Relaxed structures from a DFT study of a vacancy of O at the 180° domain wall on (010) in polar orthorhombic (Pca21) HfO2

They can include metastable forms and reference structures, such as a clean host or a free molecule. Learned potentials proposed many of the starting structures, and made any amorphous part.

The defect with the wall at one place (Hf56O111), relaxed in r2SCAN+rVV10:
167
Lattice="5.0433 5.2312 0 -5.0433 5.2312 0 0.0001 0.0002 35.0619" pbc="T T T"
O -1.219 1.368 0.226
O -3.741 6.481 0.226
O 1.302 6.481 0.226
O -1.219 6.599 0.225
Hf 0.079 2.797 1.154
Hf -2.443 5.053 1.155
Hf 2.6 5.053 1.155
Hf 0.079 8.028 1.154
O -3.094 3.285 2.112
O 1.949 3.285 2.113
O -0.572 4.567 2.112
O -0.572 9.798 2.112
O -0.563 1.95 2.883
O -3.084 5.903 2.883
O 1.959 5.903 2.883
O -0.564 7.181 2.883
Hf 0.097 0.178 3.842
Hf 0.097 5.409 3.842
Hf -2.425 7.676 3.843
Hf 2.619 7.676 3.842
O -1.166 3.853 4.798
O -3.688 4.002 4.797
O 1.355 4.002 4.797
O -1.166 9.084 4.796
O -1.167 1.235 5.214
O -1.167 6.466 5.214
O -3.689 6.62 5.215
O 1.354 6.621 5.214
Hf 0.092 2.792 6.171
Hf -2.43 5.064 6.172
Hf 2.613 5.064 6.171
Hf 0.092 8.023 6.171
O 1.931 3.305 7.147
O -0.592 9.783 7.147
O -3.116 3.307 7.15
O -0.592 4.551 7.151
O -0.59 1.937 7.879
O -3.113 5.92 7.881
O 1.928 5.923 7.878
O -0.593 7.168 7.879
Hf 0.092 0.173 8.858
Hf 0.091 5.411 8.858
Hf -2.432 7.682 8.858
Hf 2.613 7.681 8.859
O -1.173 3.853 9.823
O -3.689 4.009 9.825
O 1.351 4.01 9.811
O -1.17 9.078 9.814
O -1.17 1.233 10.217
O -1.171 6.464 10.23
O -3.691 6.622 10.234
O 1.354 6.627 10.232
Hf 0.09 2.796 11.184
Hf -2.433 5.071 11.192
Hf 2.617 5.065 11.19
Hf 0.085 8.024 11.196
O -3.12 3.316 12.185
O 1.924 3.306 12.154
O -0.596 4.55 12.171
O -0.58 9.792 12.15
O -0.615 1.928 12.876
O -3.101 5.928 12.922
O 1.934 5.915 12.903
O -0.576 7.161 12.901
Hf 0.116 0.187 13.87
Hf 0.08 5.416 13.871
Hf -2.464 7.694 13.883
Hf 2.624 7.679 13.863
O -1.154 3.831 14.827
O 1.36 4 14.829
O -1.157 9.081 14.831
O -3.68 4.049 14.862
O -1.226 6.47 15.243
O 1.361 6.627 15.243
O -1.098 1.224 15.262
Hf 0.127 2.754 16.174
Hf -2.398 5.03 16.218
Hf 2.631 5.05 16.197
Hf 0.089 8.025 16.201
O 1.97 3.264 17.142
O -3.109 3.283 17.188
O -0.544 4.539 17.161
O -0.593 9.761 17.192
O -0.575 1.927 17.906
O -3.126 5.924 17.876
O 1.955 5.895 17.912
O -0.577 7.146 17.904
Hf 0.099 0.17 18.886
Hf 0.112 5.393 18.882
Hf -2.412 7.67 18.879
Hf 2.631 7.663 18.884
O -1.153 3.84 19.836
O -3.675 3.997 19.838
O 1.371 3.987 19.831
O -1.154 9.069 19.842
O -3.672 6.607 20.25
O -1.152 1.226 20.263
O -1.155 6.457 20.251
O 1.368 6.604 20.256
Hf 0.11 2.783 21.21
Hf 2.63 5.047 21.213
Hf -2.412 5.051 21.21
Hf 0.111 8.015 21.211
O -3.073 3.278 22.168
O 1.968 3.278 22.168
O -0.549 4.556 22.166
O -0.553 9.786 22.171
O -0.562 1.944 22.94
O -3.085 5.893 22.938
O 1.959 5.892 22.94
O -0.564 7.173 22.938
Hf 0.086 0.175 23.899
Hf 0.086 5.406 23.898
Hf -2.436 7.661 23.9
Hf 2.608 7.662 23.899
O 1.308 3.859 24.825
O -1.213 3.978 24.825
O 3.83 3.978 24.826
O 1.309 9.091 24.825
O -1.184 1.244 25.279
O -1.184 6.475 25.278
O -3.706 6.594 25.279
O 1.337 6.594 25.278
Hf 0.038 2.792 26.206
Hf -2.483 5.047 26.207
Hf 2.559 5.047 26.207
Hf 0.038 8.023 26.206
O -1.836 3.278 27.163
O -4.358 4.563 27.163
O 0.685 4.563 27.163
O -1.836 8.509 27.163
O 0.676 1.944 27.937
O -1.845 5.897 27.937
O 3.198 5.897 27.937
O 0.677 7.176 27.937
Hf 0.017 0.173 28.895
Hf 0.018 5.404 28.895
Hf -2.504 7.669 28.895
Hf 2.539 7.669 28.895
O 1.28 3.852 29.843
O -1.242 3.992 29.843
O 3.801 3.992 29.843
O 1.28 9.083 29.843
O -1.241 1.376 30.27
O -3.763 6.468 30.27
O 1.28 6.468 30.27
O -1.241 6.607 30.27
Hf 0.016 2.79 31.22
Hf -2.505 5.054 31.22
Hf 2.538 5.054 31.22
Hf 0.016 8.022 31.22
O -1.848 3.283 32.176
O -4.37 4.563 32.176
O 0.673 4.563 32.176
O -1.848 8.514 32.176
O 0.682 1.95 32.95
O -1.84 5.897 32.95
O 0.682 7.181 32.95
O 3.203 5.897 32.95
Hf 0.033 0.181 33.908
Hf 0.033 5.412 33.908
Hf -2.489 7.668 33.908
Hf 2.555 7.668 33.908
O -1.19 3.865 34.835
O -3.712 3.984 34.835
O 1.332 3.984 34.835
O -1.19 9.096 34.835
